Relaxed surfaces of AlTa2CrO8 (Imm2)

Miller indices refer to the conventional cell with roughly a = 6.5 Å, b = 6.5 Å, c = 6.0 Å. A slab's termination, or an adsorbate's site, needn't be the most stable one. Unless it was free, the lattice is the bulk crystal's, which may come from another functional.

A (010) slab (8 Al, 8 Cr, 64 O and 16 Ta atoms), relaxed in r2SCAN:
96
Lattice="8.8304 0 0 -0.7822 8.7953 0 0 0 27.3748" pbc="T T F"
O 2.026 2.211 7.434
O 4.015 4.39 7.373
O 6.05 6.609 7.434
O 8.039 8.788 7.373
Ta 0.991 1.08 8.442
Ta 5.015 5.478 8.442
O 8.358 2.542 8.638
Cr 3.032 3.312 8.648
O 6.595 4.15 8.639
O 3.552 6.939 8.638
Cr 7.056 7.71 8.648
O 1.789 8.548 8.639
O 6.305 0.264 8.658
O 4.515 1.91 8.659
O 1.499 4.662 8.658
O -0.291 6.308 8.659
Al 4.427 0.016 8.98
Ta 6.413 2.174 8.972
Al -0.379 4.414 8.98
Ta 1.606 6.572 8.972
O 0.043 0.052 10.005
O 2.031 2.217 10.004
O 4.067 4.45 10.005
O 6.055 6.614 10.004
O 4.444 0.034 10.798
O 6.435 2.204 10.806
O -0.362 4.431 10.798
O 1.628 6.602 10.806
Ta 1.97 2.152 11.876
Al 4.017 4.393 11.852
Ta 5.994 6.55 11.876
Al 8.042 8.791 11.852
O 1.931 0.226 12.032
O 0.054 1.946 12.032
O 3.992 2.475 12.02
O 2.11 4.195 12.02
O 5.955 4.623 12.032
O 4.078 6.343 12.032
O 8.016 6.873 12.02
O 6.134 8.592 12.02
Cr 7.438 3.304 12.111
Cr 2.632 7.702 12.111
Ta 5.364 1.038 12.256
Ta 0.558 5.436 12.256
O 6.435 2.206 13.374
O 1.629 6.604 13.374
O 8.426 4.386 13.464
O 3.62 8.784 13.464
O 4.011 4.386 13.911
O 8.035 8.784 13.911
O 2.02 2.206 14.001
O 6.044 6.604 14.001
Ta 0.949 1.038 15.119
Ta 4.973 5.436 15.119
O 6.346 0.226 15.343
O 4.469 1.946 15.342
Cr 3.023 3.304 15.264
O 1.539 4.623 15.343
O -0.337 6.343 15.342
Cr 7.047 7.702 15.264
O 8.407 2.475 15.355
O 6.525 4.195 15.354
O 3.601 6.873 15.355
O 1.719 8.592 15.354
Ta 6.385 2.152 15.499
Al 8.433 4.393 15.523
Ta 1.579 6.55 15.499
Al 3.626 8.791 15.523
O 0.029 0.034 16.577
O 2.019 2.204 16.569
O 4.053 4.431 16.577
O 6.043 6.602 16.569
O 4.458 0.052 17.369
O 6.446 2.217 17.371
O -0.349 4.45 17.369
O 1.64 6.614 17.371
Al 0.012 0.016 18.395
Ta 1.997 2.174 18.403
Al 4.036 4.414 18.395
Ta 6.021 6.572 18.403
O 1.89 0.264 18.717
O 0.1 1.91 18.716
O 3.943 2.542 18.737
Cr 7.447 3.312 18.727
O 2.18 4.15 18.735
O 5.914 4.662 18.717
O 4.124 6.308 18.716
O 7.967 6.939 18.737
Cr 2.641 7.71 18.727
O 6.204 8.548 18.735
Ta 5.406 1.08 18.932
Ta 0.6 5.478 18.932
O 6.441 2.211 19.94
O 1.634 6.609 19.94
O 8.43 4.39 20.002
O 3.624 8.788 20.002

A (100) slab (8 Al, 8 Cr, 64 O and 16 Ta atoms), relaxed in r2SCAN:
96
Lattice="6.5396 0 0 0 11.9218 0 0 0 27.2106" pbc="T T F"
O 0 1.445 7.344
O 0 7.406 7.344
O 0 4.537 7.427
O 0 10.498 7.427
Ta 0 2.954 8.366
Ta 0 8.915 8.366
Al 0 0.031 8.554
O 1.997 0.057 8.618
O 4.542 0.057 8.618
O 2.045 2.977 8.552
O 4.495 2.977 8.552
Al 0 5.992 8.554
O 1.997 6.018 8.618
O 4.542 6.018 8.618
O 2.045 8.938 8.552
O 4.495 8.938 8.552
Cr 3.27 4.507 8.851
Cr 3.27 10.468 8.851
Ta 3.27 1.464 8.954
Ta 3.27 7.424 8.954
O 0 1.501 9.891
O 0 4.557 9.913
O 0 7.462 9.891
O 0 10.518 9.913
O 3.27 4.472 10.746
O 3.27 10.433 10.746
O 3.27 1.558 10.79
O 3.27 7.519 10.79
Cr 0 1.487 11.812
Ta 0 4.399 11.78
Cr 0 7.448 11.812
Ta 0 10.36 11.78
O 1.303 -0.001 11.946
O 5.237 -0.001 11.946
O 1.303 5.96 11.946
O 5.237 5.96 11.946
O 1.335 3.012 11.951
O 5.205 3.012 11.951
O 1.335 8.973 11.951
O 5.205 8.973 11.951
Al 3.27 2.982 12.055
Al 3.27 8.943 12.055
Ta 3.27 5.886 12.192
Ta 3.27 11.847 12.192
O 3.27 1.54 13.27
O 3.27 4.395 13.317
O 3.27 7.501 13.27
O 3.27 10.356 13.317
O 0 1.414 13.894
O 0 4.519 13.942
O 0 7.375 13.894
O 0 10.48 13.942
Ta 0 2.904 15.019
Ta 0 8.865 15.019
Al 0 0 15.157
Al 0 5.961 15.157
O 1.935 0.031 15.258
O 4.604 0.031 15.258
O 1.967 2.979 15.266
O 4.573 2.979 15.266
O 1.935 5.992 15.258
O 4.604 5.992 15.258
O 1.967 8.94 15.266
O 4.573 8.94 15.266
Ta 3.27 1.418 15.431
Cr 3.27 4.468 15.398
Ta 3.27 7.379 15.431
Cr 3.27 10.429 15.398
O 0 4.537 16.422
O 0 10.497 16.422
O 0 1.489 16.464
O 0 7.449 16.464
O 3.27 1.575 17.299
O 3.27 4.481 17.319
O 3.27 7.536 17.299
O 3.27 10.442 17.319
Ta 0 4.441 18.257
Ta 0 10.402 18.257
Cr 0 1.523 18.36
Cr 0 7.484 18.36
O 1.272 3.035 18.593
O 5.267 3.035 18.593
O 1.272 8.996 18.593
O 5.267 8.996 18.593
Al 3.27 3.009 18.657
O 1.225 5.955 18.659
O 5.315 5.955 18.659
Al 3.27 8.97 18.657
O 1.225 11.916 18.659
O 5.315 11.916 18.659
Ta 3.27 5.932 18.844
Ta 3.27 11.893 18.844
O 3.27 1.554 19.784
O 3.27 7.515 19.784
O 3.27 4.422 19.867
O 3.27 10.383 19.867

A (010) slab (6 Al, 6 Cr, 48 O and 12 Ta atoms), relaxed in RPBE:
72
Lattice="8.9591 0 0 -0.8477 8.9185 0 0 0 24.2596" pbc="T T F"
O 0 0.001 7.483
O 2.038 2.24 7.547
O 4.055 4.46 7.483
O 6.094 6.699 7.547
Ta 0.997 1.095 8.589
O 8.443 2.574 8.622
O 6.665 4.188 8.624
Ta 5.053 5.554 8.589
O 3.54 7.034 8.622
O 1.762 8.647 8.624
O 6.384 0.273 8.662
O 4.573 1.926 8.665
O 1.48 4.732 8.662
O -0.33 6.386 8.665
Cr 3.05 3.352 8.767
Cr 7.106 7.811 8.767
Al 4.48 0.005 8.903
Al -0.423 4.464 8.903
Ta 6.489 2.202 8.951
Ta 1.586 6.661 8.951
O 0.06 0.071 10.157
O 2.061 2.263 10.155
O 4.115 4.53 10.157
O 6.117 6.722 10.155
O 6.511 2.23 10.827
O 8.531 4.457 10.774
O 1.608 6.689 10.827
O 3.628 8.916 10.774
O 1.997 0.218 12.13
Ta 5.397 1.009 12.13
O 0.03 2.012 12.13
Ta 1.962 2.156 12.13
O 4.079 2.492 12.13
Cr 7.523 3.345 12.13
O 2.094 4.295 12.13
Al 4.049 4.453 12.13
O 6.052 4.678 12.13
Ta 0.494 5.468 12.13
O 4.085 6.472 12.13
Ta 6.018 6.615 12.13
O 8.135 6.951 12.13
Cr 2.619 7.804 12.13
O 6.149 8.754 12.13
Al 8.105 8.913 12.13
O 6.511 2.23 13.432
O 1.608 6.689 13.432
O 8.531 4.457 13.486
O 3.628 8.916 13.486
O 0.06 0.071 14.102
O 2.061 2.263 14.105
O 4.115 4.53 14.102
O 6.117 6.722 14.105
Ta 6.489 2.202 15.308
Ta 1.586 6.661 15.308
Al 4.48 0.005 15.356
Al -0.423 4.464 15.356
Cr 3.05 3.352 15.492
Cr 7.106 7.811 15.492
O 6.384 0.273 15.597
O 4.573 1.926 15.595
O 8.443 2.574 15.638
O 6.665 4.188 15.636
O 1.48 4.732 15.597
O -0.33 6.386 15.595
O 3.54 7.034 15.638
O 1.762 8.647 15.636
Ta 0.997 1.095 15.671
Ta 5.053 5.554 15.671
O 2.038 2.24 16.712
O 6.094 6.699 16.712
O 0 0.001 16.776
O 4.055 4.46 16.776

A (010) slab with H added as an adsorbate (6 Al, 6 Cr, 1 H, 48 O and 12 Ta atoms), relaxed in RPBE with the first 44 atoms held:
73
Lattice="-0.8477 8.9185 0 -8.9591 0 0 0 0 24.2596" pbc="T T F"
O 0 0.001 6.233
O -4.904 4.46 6.233
O -6.921 2.24 6.297
O -2.865 6.699 6.297
Ta -7.962 1.095 7.339
Ta -3.906 5.554 7.339
O -2.575 0.273 7.412
O -4.386 1.926 7.415
O -0.516 2.574 7.372
O -2.294 4.188 7.374
O -7.479 4.732 7.412
O -9.289 6.386 7.415
O -5.419 7.034 7.372
O -7.197 8.647 7.374
Cr -5.909 3.352 7.517
Cr -1.853 7.811 7.517
Al -4.479 0.005 7.653
Ta -2.47 2.202 7.701
Al -9.382 4.464 7.653
Ta -7.373 6.661 7.701
O -8.9 0.071 8.907
O -6.898 2.263 8.905
O -4.844 4.53 8.907
O -2.842 6.722 8.905
O -0.428 4.457 9.524
O -5.331 8.916 9.524
O -2.448 2.23 9.577
O -7.351 6.689 9.577
O -6.963 0.218 10.88
Ta -3.562 1.009 10.88
O -8.93 2.012 10.88
Ta -6.997 2.156 10.88
O -4.88 2.492 10.88
Cr -1.436 3.345 10.88
O -6.865 4.295 10.88
Al -4.91 4.453 10.88
O -2.907 4.678 10.88
Ta -8.465 5.468 10.88
O -4.874 6.472 10.88
Ta -2.941 6.615 10.88
O -0.824 6.951 10.88
Cr -6.34 7.804 10.88
O -2.81 8.754 10.88
Al -0.854 8.913 10.88
O -2.442 2.227 12.216
O -7.352 6.69 12.217
O -0.43 4.451 12.268
O -5.335 8.911 12.265
O -8.903 0.075 12.879
O -6.915 2.238 12.92
O -4.856 4.52 12.888
O -2.864 6.702 12.916
Al -4.474 0.015 14.097
Ta -2.479 2.218 14.071
Al -9.376 4.469 14.097
Ta -7.359 6.657 14.072
Cr -5.874 3.39 14.215
Ta -8.018 1.027 14.326
Cr -1.885 7.782 14.297
O -2.569 0.279 14.387
O -4.393 1.936 14.361
O -0.481 2.558 14.435
O -2.283 4.194 14.437
O -7.474 4.724 14.394
Ta -3.887 5.577 14.448
O -9.285 6.393 14.382
O -5.416 7.05 14.44
O -7.22 8.678 14.41
O -8.95 0.021 15.548
O -4.91 4.466 15.536
O -2.865 6.699 15.539
O -6.874 2.234 15.58
H -7.175 2.682 16.383

A (010) slab with H added as an adsorbate (6 Al, 6 Cr, 1 H, 48 O and 12 Ta atoms), relaxed in RPBE with the first 44 atoms held:
73
Lattice="-0.8477 8.9185 0 -8.9591 0 0 0 0 24.2596" pbc="T T F"
O 0 0.001 6.233
O -4.904 4.46 6.233
O -6.921 2.24 6.297
O -2.865 6.699 6.297
Ta -7.962 1.095 7.339
Ta -3.906 5.554 7.339
O -2.575 0.273 7.412
O -4.386 1.926 7.415
O -0.516 2.574 7.372
O -2.294 4.188 7.374
O -7.479 4.732 7.412
O -9.289 6.386 7.415
O -5.419 7.034 7.372
O -7.197 8.647 7.374
Cr -5.909 3.352 7.517
Cr -1.853 7.811 7.517
Al -4.479 0.005 7.653
Ta -2.47 2.202 7.701
Al -9.382 4.464 7.653
Ta -7.373 6.661 7.701
O -8.9 0.071 8.907
O -6.898 2.263 8.905
O -4.844 4.53 8.907
O -2.842 6.722 8.905
O -0.428 4.457 9.524
O -5.331 8.916 9.524
O -2.448 2.23 9.577
O -7.351 6.689 9.577
O -6.963 0.218 10.88
Ta -3.562 1.009 10.88
O -8.93 2.012 10.88
Ta -6.997 2.156 10.88
O -4.88 2.492 10.88
Cr -1.436 3.345 10.88
O -6.865 4.295 10.88
Al -4.91 4.453 10.88
O -2.907 4.678 10.88
Ta -8.465 5.468 10.88
O -4.874 6.472 10.88
Ta -2.941 6.615 10.88
O -0.824 6.951 10.88
Cr -6.34 7.804 10.88
O -2.81 8.754 10.88
Al -0.854 8.913 10.88
O -2.447 2.23 12.208
O -7.355 6.694 12.209
O -0.437 4.46 12.273
O -5.325 8.905 12.273
O -8.901 0.066 12.909
O -6.907 2.256 12.9
O -4.837 4.533 12.918
O -2.873 6.692 12.941
Al -4.471 0.017 14.109
Ta -2.461 2.209 14.062
Al -9.366 4.468 14.109
Ta -7.379 6.682 14.061
Cr -5.931 3.331 14.229
Cr -1.821 7.851 14.297
O -2.565 0.28 14.393
O -4.384 1.937 14.375
O -0.509 2.584 14.432
O -2.309 4.209 14.437
O -7.464 4.74 14.379
Ta -3.816 5.657 14.358
O -9.288 6.392 14.389
O -5.399 7.018 14.437
O -7.185 8.658 14.433
Ta -7.946 1.117 14.451
O -6.906 2.262 15.513
O -2.865 6.703 15.544
O -8.94 0.019 15.571
O -4.904 4.455 15.601
H -5.046 4.344 16.551
